Relaxed point defects in ZnIn2SnAs4 (I-42m)

Each is one defect in a periodic cell, named by the atoms that it adds and removes. Nearby atoms may have rearranged, and its site needn't be the most stable one. Unless it was free, the lattice is the bulk crystal's, which may come from another functional.

One As vacancy (As23In12Sn6Zn6, charge +3), relaxed in r2SCAN+rVV10:
47
Lattice="2.9777 -8.9332 -5.9819 2.9777 8.9332 -5.9819 8.9332 -2.9777 5.9819" pbc="T T T"
In 5.954 -2.998 -9.062
In 9.177 -0.309 -8.654
In 5.674 3.224 -8.672
As 4.369 -4.386 -7.42
As 7.414 -1.632 -7.364
As 4.349 1.458 -7.4
Sn 6.269 -5.637 -6.261
Zn 8.968 -2.991 -5.982
Zn 3.024 -2.904 -5.983
Zn 8.918 2.966 -5.959
Sn 5.962 0.017 -5.939
Sn 11.913 -0.023 -5.932
Sn 5.93 5.958 -5.945
As 4.397 4.359 -4.575
As 7.556 -4.366 -4.452
As 13.404 -4.431 -4.544
As 10.324 -1.552 -4.542
As 4.394 -1.521 -4.535
As 7.535 1.542 -4.549
In 8.986 -6.018 -2.985
In 11.837 -3.015 -3.017
In 5.924 -2.919 -2.984
In 8.927 -0.001 -2.965
In 2.96 0.05 -3.023
In 6.012 3.001 -3.032
As 10.478 -10.434 -1.454
As 1.467 -1.426 -1.455
As 10.51 1.433 -1.463
As 7.403 -7.366 -1.387
As 10.471 -4.554 -1.413
As 4.561 -4.501 -1.393
As 7.372 -1.42 -1.418
As 4.563 1.419 -1.445
As 7.391 4.546 -1.441
Zn 11.598 5.65 -0.303
Sn 8.922 -2.982 -0.016
Zn 6.009 0.031 -0.002
Zn 11.892 0.002 -0.04
Sn 8.924 2.948 -0.049
As 10.533 -7.366 1.378
As 7.372 -4.528 1.406
As 4.528 -1.384 1.38
As 10.492 -1.424 1.382
As 7.41 1.409 1.423
In 8.937 -5.937 2.949
In 8.973 -0.025 2.94
In 5.965 -2.969 2.964

One As vacancy (As23In12Sn6Zn6, charge -1), loosely relaxed in r2SCAN+rVV10:
47
Lattice="2.9777 -8.9332 -5.9819 2.9777 8.9332 -5.9819 8.9332 -2.9777 5.9819" pbc="T T T"
In 6.004 -2.967 -8.953
In 8.528 0.422 -8.925
In 6.375 2.565 -8.937
As 4.471 -4.376 -7.408
As 7.535 -1.519 -7.4
As 4.437 1.547 -7.413
Zn 2.979 -3.058 -5.981
Zn 8.907 -3.017 -5.985
Sn 5.911 -0.061 -5.957
Zn 2.996 2.995 -6.017
Sn 5.717 -6.168 -5.851
Sn 11.931 0.015 -5.93
As 7.447 -4.461 -4.626
As 10.334 -1.571 -4.553
As 7.508 1.547 -4.598
As 4.409 4.421 -4.575
As 13.434 -4.42 -4.526
As 4.38 -1.607 -4.514
In 8.926 -5.9 -3.022
In 6.017 -3.01 -3
In 11.889 -2.96 -2.956
In 8.904 0.003 -3.002
In 3.064 0.067 -2.993
In 5.971 2.98 -3.027
As 10.498 -10.394 -1.471
As 1.486 -1.407 -1.463
As 10.499 1.434 -1.464
As 7.385 4.559 -1.461
As 7.427 -7.348 -1.412
As 10.49 -4.551 -1.389
As 4.567 -4.519 -1.404
As 7.365 -1.416 -1.398
As 4.545 1.508 -1.42
Zn 11.604 5.676 -0.306
Zn 6.027 -5.909 0.024
Sn 8.942 -2.967 0.012
Sn 3.004 -2.94 0.026
Zn 5.877 0.008 -0.017
Sn 8.917 2.97 -0.037
As 10.517 -1.406 1.418
As 7.362 1.428 1.406
As 10.706 -7.591 1.531
As 7.41 -4.496 1.506
As 4.327 -1.201 1.507
In 9.062 -6.026 2.962
In 5.883 -2.842 2.967
In 9.01 0.1 2.96

One As vacancy (As23In12Sn6Zn6, charge -3), relaxed in r2SCAN+rVV10:
47
Lattice="2.9777 -8.9332 -5.9819 2.9777 8.9332 -5.9819 8.9332 -2.9777 5.9819" pbc="T T T"
Zn 6.176 -0.083 -11.779
In 5.992 -2.978 -8.878
As 7.589 -1.413 -7.497
As 4.436 -4.426 -7.376
As 4.432 1.561 -7.401
Zn 8.923 -2.933 -6.014
Sn 5.955 -0.043 -5.987
Zn 3.006 2.997 -5.978
Sn 5.747 -6.157 -5.782
As 7.493 -4.403 -4.646
As 10.39 -1.543 -4.564
As 7.533 1.562 -4.589
As 4.431 4.456 -4.56
As 13.478 -4.438 -4.528
As 4.401 -1.576 -4.532
In 4.925 -8.597 -3.708
In 3.36 -6.227 -2.951
In 8.806 -5.969 -2.974
In 6.011 -3.012 -3.003
In 11.923 -2.983 -2.974
In 3.044 0.036 -2.961
In 8.939 0.002 -3.004
In 5.975 2.989 -3.02
As 7.22 -7.565 -1.61
As 1.46 -1.444 -1.456
As 10.465 -4.568 -1.426
As 4.576 -4.49 -1.364
As 7.377 -1.41 -1.404
As 10.496 1.441 -1.429
As 4.544 1.506 -1.41
As 7.402 4.548 -1.438
As 10.624 -10.551 -1.297
Sn 8.958 -8.883 -0.064
Zn 6.084 -5.997 -0.081
Zn 11.897 -6.015 0.01
Sn 8.953 -2.974 0.007
Sn 3.068 -2.886 0.043
Zn 5.883 -0.002 0.008
Sn 8.914 2.964 0.037
As 10.507 -1.407 1.446
As 10.645 -7.556 1.512
As 7.395 -4.517 1.462
As 7.336 1.399 1.453
As 4.348 -1.17 1.581
In 9.031 -6.01 2.956
In 5.955 -2.843 3.03
In 8.933 0.012 3.031

One As vacancy (As23In12Sn6Zn6, charge -2, atomic moments summing to 0.5 μB), relaxed in r2SCAN+rVV10:
47
Lattice="2.9777 -8.9332 -5.9819 2.9777 8.9332 -5.9819 8.9332 -2.9777 5.9819" pbc="T T T"
In 8.461 0.379 -9.036
In 6.011 -2.972 -8.934
As 4.459 -4.382 -7.405
As 7.542 -1.514 -7.387
As 4.475 1.562 -7.433
Zn 2.984 -3.056 -5.961
Zn 8.946 -2.99 -5.981
Zn 3.021 2.996 -6.023
Sn 5.913 -0.057 -5.95
Sn 5.692 -6.146 -5.788
As 7.467 -4.418 -4.647
As 7.515 1.549 -4.583
As 4.422 4.436 -4.572
As 13.443 -4.422 -4.507
As 4.379 -1.593 -4.49
As 10.369 -1.558 -4.549
In 3.446 -6.397 -3.056
In 8.882 -5.898 -3.019
In 6.009 -3.031 -2.984
In 8.919 -0.006 -2.996
In 3.04 0.077 -2.972
In 5.964 2.981 -3.012
In 11.898 -2.96 -2.938
As 10.524 -10.428 -1.454
As 7.336 -7.357 -1.477
As 10.512 1.44 -1.457
As 7.403 4.554 -1.455
As 10.485 -4.567 -1.389
As 4.529 -4.541 -1.426
As 1.451 -1.384 -1.448
As 7.359 -1.416 -1.392
As 4.521 1.523 -1.392
Zn 11.641 5.712 -0.231
Sn 8.949 -8.889 -0.003
Zn 5.999 -5.913 -0.013
Sn 8.943 -2.973 0.012
Sn 3.017 -2.913 0.009
Zn 5.866 0.007 -0.006
Sn 8.92 2.961 -0.011
As 10.523 -1.395 1.406
As 7.342 1.425 1.421
As 10.721 -7.62 1.525
As 7.408 -4.524 1.48
As 4.34 -1.207 1.535
In 9.08 -6.027 2.95
In 5.912 -2.863 2.963
In 8.995 0.083 2.965

One As vacancy (As23In12Sn6Zn6, atomic moments summing to 0.6 μB), relaxed in r2SCAN+rVV10:
47
Lattice="2.9777 -8.9332 -5.9819 2.9777 8.9332 -5.9819 8.9332 -2.9777 5.9819" pbc="T T T"
In 5.999 -2.984 -8.95
As 4.506 1.569 -7.475
As 4.427 -4.369 -7.374
As 7.516 -1.501 -7.411
Zn 8.932 -2.976 -6.004
Sn 5.912 -0.033 -5.955
Sn 11.919 -0.004 -5.954
Zn 3.029 2.985 -6.046
Sn 5.804 -6.026 -5.811
As 7.495 -4.39 -4.569
As 7.483 1.557 -4.559
As 4.401 4.403 -4.566
As 13.422 -4.438 -4.507
As 4.374 -1.582 -4.514
As 10.336 -1.559 -4.544
In 3.419 -6.312 -3.095
In 5.679 -8.625 -3.002
In 8.943 -5.901 -2.992
In 5.997 -2.965 -2.973
In 11.9 -2.946 -2.954
In 8.908 0.013 -2.994
In 3.029 0.064 -2.985
In 5.937 2.982 -2.982
As 10.492 -10.422 -1.48
As 1.468 -1.43 -1.468
As 10.499 1.428 -1.451
As 7.41 -7.348 -1.414
As 4.569 -4.536 -1.43
As 10.491 -4.517 -1.384
As 7.371 -1.396 -1.39
As 4.499 1.484 -1.358
As 7.382 4.547 -1.443
Zn 11.585 5.644 -0.299
Zn 11.875 -5.996 0.024
Zn 5.985 -5.93 0.026
Sn 2.987 -2.981 -0.001
Sn 8.929 -2.959 0.023
Zn 5.905 0.007 0.009
Sn 8.913 2.957 -0.022
As 10.532 -1.4 1.401
As 7.363 1.426 1.436
As 10.659 -7.572 1.497
As 7.401 -4.519 1.482
As 4.37 -1.275 1.465
In 9.031 -6.032 2.959
In 5.894 -2.894 2.966
In 9.011 0.071 2.961

One As vacancy (As23In12Sn6Zn6, charge +2, atomic moments summing to 0.5 μB), relaxed in r2SCAN+rVV10:
47
Lattice="2.9777 -8.9332 -5.9819 2.9777 8.9332 -5.9819 8.9332 -2.9777 5.9819" pbc="T T T"
In 5.962 -3.04 -9.018
In 9.173 -0.252 -8.704
In 5.741 3.219 -8.722
As 4.418 -4.405 -7.387
As 7.436 -1.604 -7.388
As 4.382 1.479 -7.422
Zn 8.943 -3.011 -6.003
Zn 3.033 -2.927 -6.031
Sn 11.911 -0.03 -5.951
Zn 8.914 2.963 -5.956
Sn 5.93 5.957 -5.962
Sn 5.925 -5.976 -5.919
Sn 5.965 0.012 -5.941
As 10.317 -1.561 -4.561
As 4.4 4.361 -4.586
As 7.512 -4.399 -4.539
As 13.432 -4.45 -4.534
As 4.396 -1.539 -4.545
As 7.507 1.563 -4.533
In 8.969 -5.937 -3.015
In 11.861 -3 -3.032
In 5.992 -2.929 -3.017
In 8.934 0.011 -2.985
In 3.024 0.063 -3.004
In 5.956 3 -2.984
As 10.495 -10.43 -1.466
As 1.478 -1.416 -1.47
As 10.51 1.439 -1.463
As 7.397 4.549 -1.451
As 7.421 -7.341 -1.398
As 4.591 -4.477 -1.405
As 10.485 -4.525 -1.419
As 7.39 -1.408 -1.423
As 4.53 1.463 -1.401
Zn 11.613 5.655 -0.295
Sn 8.943 -2.957 -0.008
Zn 11.896 -0.006 -0.045
Zn 5.992 0.053 -0.047
Sn 8.92 2.953 -0.041
As 10.529 -7.364 1.365
As 7.383 -4.522 1.398
As 4.54 -1.386 1.363
As 10.505 -1.414 1.413
As 7.388 1.42 1.423
In 8.946 -5.936 2.952
In 5.971 -2.963 2.96
In 8.989 0.042 2.959

One As vacancy (As63In32Sn16Zn16, charge +1), relaxed in r2SCAN+rVV10:
127
Lattice="11.9109 11.9109 0 -11.9109 11.9109 0 0 11.9109 11.9637" pbc="T T T"
Zn 5.923 5.927 0.002
Sn 2.981 8.938 -0.001
Sn -2.974 8.965 0
Zn 0.006 11.928 0
Sn 2.984 14.885 -0.001
Sn 8.924 14.875 0.004
Sn 2.972 20.808 0.003
Sn -9.244 14.709 0.381
As -1.375 4.537 1.36
As -4.502 7.368 1.419
As 1.441 7.383 1.436
As -7.35 10.489 1.377
As -1.408 10.503 1.429
As 4.545 10.492 1.421
As -4.524 13.346 1.439
As 1.436 13.334 1.432
As 7.379 13.327 1.431
As -7.429 16.401 1.385
As -1.412 16.442 1.423
As 4.549 16.44 1.414
As -4.556 19.253 1.445
As 1.439 19.254 1.432
As -1.468 22.334 1.465
In 0.12 3.04 2.911
In -2.945 5.932 2.995
In 0.017 8.942 2.988
In 5.974 8.951 2.991
In -2.969 11.921 2.992
In 2.992 11.914 2.991
In 8.931 11.931 3
In -5.949 14.942 2.955
In 0.005 14.883 2.99
In 5.954 14.886 2.99
In 2.997 17.837 3.001
In -8.847 17.91 2.968
In -2.971 17.85 2.995
In 0 20.775 2.986
In 5.972 20.814 3.002
In 3.151 23.67 3.146
As -1.541 7.509 4.547
As -4.393 10.354 4.543
As -10.271 16.333 4.527
As 7.52 16.302 4.54
As -1.458 25.399 4.47
As 1.56 10.369 4.552
As -7.484 13.511 4.567
As -1.553 13.472 4.565
As 4.404 13.47 4.563
As -4.398 16.309 4.565
As 1.554 16.303 4.556
As -1.565 19.412 4.576
As 4.404 19.408 4.563
As -7.49 19.464 4.581
As 1.512 22.248 4.556
As -4.388 22.287 4.562
Zn -2.945 26.791 5.948
Sn 0.007 5.937 5.957
Zn -2.971 8.928 5.975
Zn 2.987 8.972 5.994
Sn 0.014 11.923 5.987
Zn -8.918 14.906 6.009
Zn -2.966 14.898 5.99
Zn 2.985 14.898 5.987
Sn 5.965 17.845 5.993
Sn -5.937 17.886 5.984
Sn 0.006 17.858 5.992
Zn 2.984 20.826 5.998
Zn -2.97 20.864 5.989
Sn -5.944 23.839 5.999
Sn 0.005 23.848 5.997
Sn 5.972 23.803 5.992
As -1.539 10.349 7.4
As -4.387 13.465 7.411
As 1.573 13.47 7.416
As -7.481 16.321 7.416
As -1.54 16.305 7.43
As 4.405 16.303 7.426
As -10.331 19.402 7.381
As -4.382 19.434 7.417
As 1.567 19.399 7.43
As 7.524 19.412 7.4
As -7.506 22.296 7.437
As -1.548 22.287 7.412
As 4.404 22.263 7.412
As -4.409 25.412 7.42
As 1.576 25.382 7.415
As -1.533 28.207 7.394
In 0.002 32.72 8.943
In -5.945 14.884 8.98
In 0.065 14.932 8.987
In 2.98 17.818 9.025
In -8.922 17.859 8.974
In -2.962 17.872 8.976
In 5.956 20.82 8.967
In -5.945 20.862 8.973
In 0.013 20.855 8.966
In -2.989 23.842 8.967
In 2.986 23.815 8.981
In 8.939 23.796 8.965
In -8.878 23.891 9.01
In -6.014 26.782 9.045
In 0.008 26.799 8.979
In -2.98 29.746 8.957
As -1.412 13.362 10.512
As -4.52 16.445 10.54
As -7.366 19.292 10.526
As -1.43 19.321 10.528
As 4.53 19.288 10.539
As -10.451 22.379 10.505
As -4.547 22.428 10.546
As 1.421 22.407 10.542
As 7.376 22.386 10.534
As -1.421 25.246 10.53
As 4.54 25.243 10.532
As -4.535 28.352 10.546
As 1.43 28.355 10.538
As -1.424 31.181 10.517
As 1.458 16.397 10.627
As -7.504 25.335 10.682
Zn 11.624 23.513 11.712
Zn 0.034 17.914 11.916
Zn -5.962 23.899 11.934
Sn -3.016 32.696 11.95
Zn -5.946 17.872 11.96
Zn 5.961 23.82 11.955
Sn -2.972 26.8 11.962
Zn -0.001 29.774 11.954

In in place of one Sn atom (As64In33Sn15Zn16, charge -1), relaxed in r2SCAN+rVV10:
128
Lattice="11.9109 11.9109 0 -11.9109 11.9109 0 0 11.9109 11.9637" pbc="T T T"
Zn 0.001 0.01 0.011
Sn -2.98 2.982 0.003
Zn -5.955 5.966 0
Zn -0.001 5.964 0
Zn 5.956 5.962 -0.001
Zn -5.955 11.919 0
Zn 5.956 11.919 -0.001
Sn -8.94 14.881 0.008
Zn 0.001 17.875 -0.001
Sn -2.973 20.848 0.007
Sn 2.98 20.843 0.006
As -1.414 4.535 1.419
As -4.528 7.378 1.435
As 1.43 7.376 1.431
As -7.371 10.494 1.42
As -1.417 10.487 1.419
As 4.537 10.485 1.42
As -10.485 13.334 1.447
As -4.529 13.335 1.431
As 1.426 13.332 1.427
As 7.379 13.331 1.425
As -7.374 16.441 1.424
As -1.42 16.443 1.42
As 4.538 16.445 1.425
As -4.529 19.288 1.431
As 1.422 19.287 1.427
As -1.419 22.399 1.434
In -0.005 8.925 2.988
In -2.98 11.9 2.987
In 2.981 11.91 2.988
In 8.947 11.937 3.002
In -5.965 14.875 2.998
In 0 14.885 2.987
In 5.958 14.884 2.989
In 11.876 14.869 3.007
In -8.938 17.853 2.997
In -2.973 17.864 2.994
In 2.976 17.866 2.989
In 8.934 17.855 2.99
In -5.955 20.843 2.995
In 5.945 20.839 2.99
In 0.027 20.853 3.003
In 2.962 23.784 3.007
As 1.55 10.355 4.547
As -4.41 16.312 4.549
As -4.396 22.267 4.545
As -1.559 7.506 4.561
As -4.41 10.355 4.552
As -7.529 13.462 4.56
As -1.561 13.464 4.555
As 4.398 13.466 4.56
As -10.361 16.297 4.551
As 1.548 16.313 4.551
As 7.504 16.311 4.554
As -7.515 19.418 4.558
As -1.562 19.431 4.553
As 4.393 19.42 4.563
As 1.548 22.261 4.557
As -1.566 25.376 4.564
Zn -2.979 8.94 5.981
Zn 2.98 8.941 5.982
Sn 0 11.911 5.982
Zn -2.978 14.9 5.979
Zn 2.979 14.901 5.982
Zn 8.944 14.885 5.958
Sn -5.955 17.868 5.992
Sn -0.002 17.878 5.98
Sn 5.955 17.866 5.972
Zn -2.968 20.865 6
Zn 2.966 20.863 5.957
Sn -5.944 23.821 5.981
In 0 23.822 5.983
Sn 5.943 23.82 5.984
Zn 2.972 26.801 6.01
Sn 0.001 29.765 5.983
As -1.551 10.355 7.416
As -4.398 13.465 7.402
As 1.56 13.466 7.407
As -7.502 16.314 7.413
As -1.551 16.315 7.411
As 4.409 16.312 7.414
As -10.35 19.417 7.405
As -4.395 19.423 7.399
As 1.558 19.43 7.406
As 7.515 19.416 7.405
As -7.503 22.268 7.411
As -1.551 22.261 7.405
As 4.394 22.265 7.416
As -4.383 25.372 7.406
As 1.566 25.377 7.399
As -1.547 28.208 7.414
In -0.004 14.887 8.974
In -2.98 17.869 8.973
In 2.969 17.865 8.966
In -5.948 20.841 8.974
In 5.951 20.84 8.966
In -0.031 20.851 8.958
In -8.932 23.814 8.976
In -2.965 23.781 8.958
In 2.963 23.845 8.959
In 8.927 23.819 8.975
In -5.947 26.787 8.966
In 0.035 26.779 8.958
In 5.953 26.793 8.975
In -2.973 29.763 8.966
In 2.976 29.767 8.977
In 0.005 32.747 8.976
As -1.428 13.332 10.535
As -4.539 16.445 10.538
As 1.418 16.443 10.542
As -7.382 19.291 10.53
As -1.424 19.285 10.536
As 4.526 19.286 10.53
As -10.494 22.399 10.545
As -4.541 22.403 10.546
As 1.417 22.398 10.526
As 7.371 22.394 10.541
As -7.382 25.246 10.533
As -1.427 25.242 10.515
As 4.531 25.239 10.537
As -4.537 28.351 10.54
As 1.414 28.356 10.547
As -1.43 31.197 10.532
Zn -0.001 23.829 11.949
Sn -2.981 20.841 11.96
Sn 2.971 20.848 11.955
Sn -2.971 26.79 11.955
Sn 2.981 26.801 11.962

In in place of one Sn atom (As64In33Sn15Zn16, atomic moments summing to 0.6 μB), relaxed in r2SCAN+rVV10:
128
Lattice="11.9109 11.9109 0 -11.9109 11.9109 0 0 11.9109 11.9637" pbc="T T T"
Zn -5.956 5.962 0.004
Zn -0.001 5.961 0.002
Zn 5.954 5.958 0
Sn -2.983 8.928 0.003
Zn -5.957 11.915 0.003
Zn 5.956 11.914 0.002
Sn -8.938 14.88 0.01
Sn 2.978 14.887 0.007
Sn 8.932 14.889 0.006
Zn 0 17.872 0.003
Sn -2.973 20.844 0.011
Sn 2.978 20.841 0.01
Zn 0.001 23.828 0.017
As -1.414 4.538 1.423
As -4.532 7.378 1.441
As 1.427 7.377 1.433
As -7.372 10.495 1.425
As -1.419 10.488 1.425
As 4.535 10.488 1.424
As -10.485 13.335 1.449
As -4.532 13.334 1.434
As 1.422 13.332 1.433
As 7.378 13.331 1.43
As -7.374 16.444 1.427
As -1.422 16.444 1.424
As 4.536 16.447 1.433
As -4.532 19.288 1.433
As 1.419 19.287 1.432
As -1.418 22.4 1.44
In -0.007 8.922 2.993
In -2.983 11.898 2.992
In 2.978 11.905 2.993
In -5.966 14.874 2.999
In -0.004 14.883 2.992
In 5.956 14.88 2.995
In -8.937 17.853 2.998
In -2.975 17.861 2.996
In 2.974 17.864 2.996
In 8.934 17.853 2.995
In -5.955 20.84 2.996
In 0.026 20.849 3.009
In 5.943 20.838 2.995
In -2.962 23.841 3.008
In 2.963 23.784 3.01
In -0.03 26.78 3.009
As -4.395 22.268 4.55
As -1.56 7.506 4.565
As -4.411 10.355 4.557
As 1.549 10.354 4.552
As -7.528 13.465 4.563
As -1.563 13.464 4.559
As 4.396 13.465 4.563
As -10.358 16.299 4.554
As -4.409 16.312 4.552
As 1.546 16.313 4.556
As 7.504 16.311 4.558
As -7.515 19.421 4.56
As -1.563 19.432 4.557
As 4.392 19.42 4.567
As 1.55 22.265 4.563
As -1.563 25.382 4.567
Zn -2.98 8.937 5.984
Zn 2.979 8.938 5.985
Sn -0.001 11.908 5.987
Zn -2.98 14.896 5.983
Zn 2.978 14.896 5.985
Zn 8.944 14.882 5.963
Sn -5.956 17.866 5.993
Sn -0.005 17.874 5.985
Sn 5.954 17.863 5.978
Zn -2.968 20.861 6.002
Zn 2.964 20.858 5.964
Sn -5.946 23.819 5.986
In 0.002 23.82 5.986
Sn 5.942 23.819 5.988
Zn 2.974 26.799 6.013
Sn 0.001 29.762 5.988
As -1.553 10.354 7.42
As -4.398 13.466 7.407
As 1.559 13.467 7.412
As -7.503 16.316 7.417
As -1.555 16.314 7.416
As 4.405 16.312 7.417
As -10.351 19.419 7.409
As -4.396 19.426 7.404
As 1.554 19.433 7.41
As 7.513 19.418 7.41
As -7.505 22.267 7.416
As -1.553 22.266 7.407
As 4.39 22.267 7.419
As -4.384 25.374 7.41
As 1.565 25.384 7.406
As -1.549 28.208 7.419
In -0.003 14.883 8.979
In -2.982 17.866 8.976
In 2.969 17.862 8.968
In -5.95 20.839 8.979
In -0.034 20.847 8.963
In 5.95 20.837 8.97
In -8.934 23.812 8.98
In -2.968 23.779 8.962
In 2.961 23.841 8.963
In 8.927 23.816 8.978
In -5.948 26.785 8.969
In 0.033 26.777 8.967
In 5.954 26.79 8.978
In -2.976 29.761 8.97
In 2.974 29.766 8.981
In 0.003 32.745 8.98
As -1.427 13.331 10.54
As -4.539 16.446 10.541
As 1.419 16.445 10.544
As -7.382 19.29 10.536
As -1.425 19.286 10.541
As 4.525 19.288 10.533
As -10.495 22.4 10.549
As -4.542 22.404 10.55
As 1.414 22.4 10.529
As 7.371 22.395 10.543
As -7.381 25.246 10.536
As -1.427 25.241 10.521
As 4.53 25.241 10.541
As -4.538 28.352 10.542
As -1.431 31.197 10.536
As 1.414 28.358 10.552
Sn 2.969 20.846 11.959
Zn -0.002 23.826 11.956
Sn -2.973 26.788 11.96

One Sn vacancy (As24In12Sn5Zn6, charge -4), loosely relaxed in r2SCAN+rVV10:
47
Lattice="2.9777 -8.9332 -5.9819 2.9777 8.9332 -5.9819 8.9332 -2.9777 5.9819" pbc="T T T"
Zn 5.96 -0.009 -11.903
In 6.114 -2.909 -8.855
In 8.847 -0.136 -8.87
In 5.823 2.9 -8.849
As 4.413 -4.383 -7.398
As 7.321 -1.353 -7.167
As 4.625 1.335 -7.161
Zn 8.863 -2.905 -6.116
Zn 3.071 2.885 -6.12
Sn 5.952 -5.977 -5.979
Sn 11.889 0.01 -5.96
Sn 5.953 5.92 -5.981
Zn 3.076 -2.876 -5.854
Zn 8.827 2.873 -5.871
As 4.622 -1.324 -4.779
As 7.267 1.32 -4.817
As 7.5 -4.385 -4.562
As 4.403 -7.505 -4.488
As 13.47 -4.401 -4.462
As 10.343 -1.578 -4.543
As 4.376 4.385 -4.544
In 5.806 -2.914 -3.107
In 3.055 -0.126 -3.104
In 8.837 0.122 -3.135
In 6.074 2.885 -3.129
In 8.919 -5.936 -2.983
In 11.91 2.973 -2.986
In 8.923 5.948 -2.993
In 11.987 -2.818 -2.876
As 7.377 -1.438 -1.507
As 4.515 1.432 -1.488
As 10.49 -10.484 -1.415
As 7.359 -7.389 -1.44
As 4.539 -4.542 -1.44
As 10.511 -4.526 -1.428
As 1.438 -1.41 -1.426
As 10.466 1.395 -1.44
As 7.366 4.498 -1.436
Zn 5.958 0 -0.072
Sn 8.926 -2.962 -0.034
Sn 8.973 3.002 0.014
As 10.516 -7.377 1.434
As 7.37 -4.539 1.409
As 4.525 -1.405 1.424
As 10.504 -1.431 1.422
As 7.377 1.426 1.421
In 8.964 0.003 2.991

One Sn vacancy (As24In12Sn5Zn6, charge -2), loosely relaxed in r2SCAN+rVV10:
47
Lattice="2.9777 -8.9332 -5.9819 2.9777 8.9332 -5.9819 8.9332 -2.9777 5.9819" pbc="T T T"
In 5.998 -2.772 -8.904
In 8.769 -0.008 -8.946
In 5.903 2.775 -8.874
As 4.406 -4.329 -7.437
As 6.933 -0.912 -7.255
As 5.104 0.862 -7.175
Sn 5.99 -5.92 -6.09
Zn 8.867 2.909 -5.875
Zn 3.048 -2.933 -5.807
Zn 9.209 -3.198 -5.703
As 4.602 -1.365 -4.782
As 7.326 1.357 -4.814
As 4.443 -7.435 -4.64
As 13.448 -4.405 -4.632
As 7.459 -4.396 -4.528
As 4.419 4.476 -4.469
As 10.459 -1.554 -4.424
In 5.77 -2.916 -3.079
In 3.085 -0.133 -3.105
In 8.78 0.056 -3.124
In 6.04 2.832 -3.138
In 8.921 -5.96 -2.967
In 12.126 -2.967 -2.856
As 10.496 -10.466 -1.456
As 1.441 -1.406 -1.463
As 7.328 -1.448 -1.481
As 4.535 1.407 -1.496
As 10.418 1.428 -1.511
As 7.346 4.509 -1.513
As 7.348 -7.401 -1.43
As 4.519 -4.576 -1.439
As 10.522 -4.563 -1.415
Sn 8.925 -2.966 -0.078
Sn 8.932 -8.929 -0.006
Sn 2.976 -2.993 -0.044
Zn 0.028 0.028 -0.021
Zn 5.924 -0.017 -0.023
Sn 8.906 2.992 -0.04
Zn 11.649 0.311 0.26
As 7.391 -4.522 1.393
As 10.493 -1.467 1.431
As 7.36 1.428 1.404
As 10.518 -7.463 1.493
As 4.457 -1.404 1.457
In 8.955 -5.949 2.964
In 5.963 -2.956 2.953
In 8.962 0.038 2.975

One Sn vacancy (As24In12Sn5Zn6), loosely relaxed in r2SCAN+rVV10:
47
Lattice="2.9777 -8.9332 -5.9819 2.9777 8.9332 -5.9819 8.9332 -2.9777 5.9819" pbc="T T T"
In 8.907 0.032 -8.964
In 5.991 -2.908 -8.899
In 5.507 2.632 -8.932
As 4.429 -4.394 -7.397
As 7.496 -1.456 -7.251
Zn 8.961 -2.989 -5.954
Zn 3.023 -2.889 -6.014
As 5.9 0.01 -6.025
Zn 8.842 2.914 -6.038
Sn 5.945 -5.95 -5.927
As 4.56 -1.541 -4.587
As 7.447 1.386 -4.626
As 4.343 -7.5 -4.52
As 7.543 -4.409 -4.519
As 13.522 -4.347 -4.53
As 10.447 -1.574 -4.54
As 4.403 4.425 -4.519
In 9.095 -5.862 -2.977
In 8.869 -0.132 -3.02
In 3.066 -0.025 -3.032
In 5.964 2.888 -3.026
In 5.877 -3.135 -2.947
In 12.35 -2.522 -2.927
As 7.424 -7.299 -1.501
As 4.292 -4.741 -1.499
As 10.72 -4.305 -1.515
As 1.427 -1.439 -1.519
As 10.388 1.464 -1.514
As 7.358 4.531 -1.481
As 10.477 -10.482 -1.432
As 7.301 -1.504 -1.403
As 4.513 1.425 -1.395
Sn 2.949 -3.004 -0.06
Sn 8.952 -3.015 -0.051
Sn 8.906 -8.873 -0.045
Zn 0.055 -0.008 -0.046
Zn 5.931 -0.009 0.026
Sn 8.927 3.053 0.026
Zn 11.589 0.322 0.228
As 10.529 -7.382 1.384
As 7.337 -4.569 1.354
As 10.49 -1.469 1.426
As 4.476 -1.448 1.429
As 7.411 1.424 1.422
In 8.931 -5.978 2.897
In 5.977 -2.976 2.955
In 8.956 -0.002 3.007

One Sn vacancy (As24In12Sn5Zn6, charge -3, atomic moments summing to 0.6 μB), loosely relaxed in r2SCAN+rVV10:
47
Lattice="2.9777 -8.9332 -5.9819 2.9777 8.9332 -5.9819 8.9332 -2.9777 5.9819" pbc="T T T"
Zn 5.97 -0.005 -11.927
In 6.039 -2.926 -8.878
In 8.871 -0.068 -8.9
In 5.86 2.921 -8.866
As 4.395 -4.394 -7.392
As 7.378 -1.41 -7.235
As 4.615 1.358 -7.197
Zn 3.051 2.896 -6.058
Sn 5.961 -5.976 -5.992
Zn 8.889 -2.943 -6.014
Sn 11.902 0.011 -5.966
Sn 5.952 5.927 -5.986
Zn 8.833 2.885 -5.853
Zn 3.07 -2.878 -5.844
As 4.632 -1.326 -4.804
As 7.268 1.321 -4.83
As 4.398 -7.494 -4.509
As 7.481 -4.394 -4.54
As 13.464 -4.394 -4.496
As 10.353 -1.556 -4.529
As 4.39 4.386 -4.534
In 5.795 -2.899 -3.098
In 3.064 -0.13 -3.113
In 8.828 0.125 -3.121
In 6.066 2.871 -3.114
In 8.927 -5.94 -2.977
In 11.915 2.975 -2.984
In 8.926 5.954 -2.992
In 11.98 -2.857 -2.886
As 7.369 -1.432 -1.503
As 4.515 1.42 -1.488
As 10.491 -10.484 -1.418
As 7.364 -7.374 -1.42
As 4.549 -4.536 -1.428
As 10.508 -4.531 -1.421
As 1.446 -1.41 -1.435
As 10.474 1.392 -1.439
As 7.351 4.51 -1.444
Zn 5.954 -0.003 -0.065
Sn 8.917 -2.964 -0.042
Sn 8.957 2.991 0.015
As 10.514 -7.378 1.442
As 7.372 -4.536 1.42
As 4.52 -1.409 1.43
As 10.499 -1.443 1.421
As 7.369 1.421 1.421
In 8.958 0 2.986
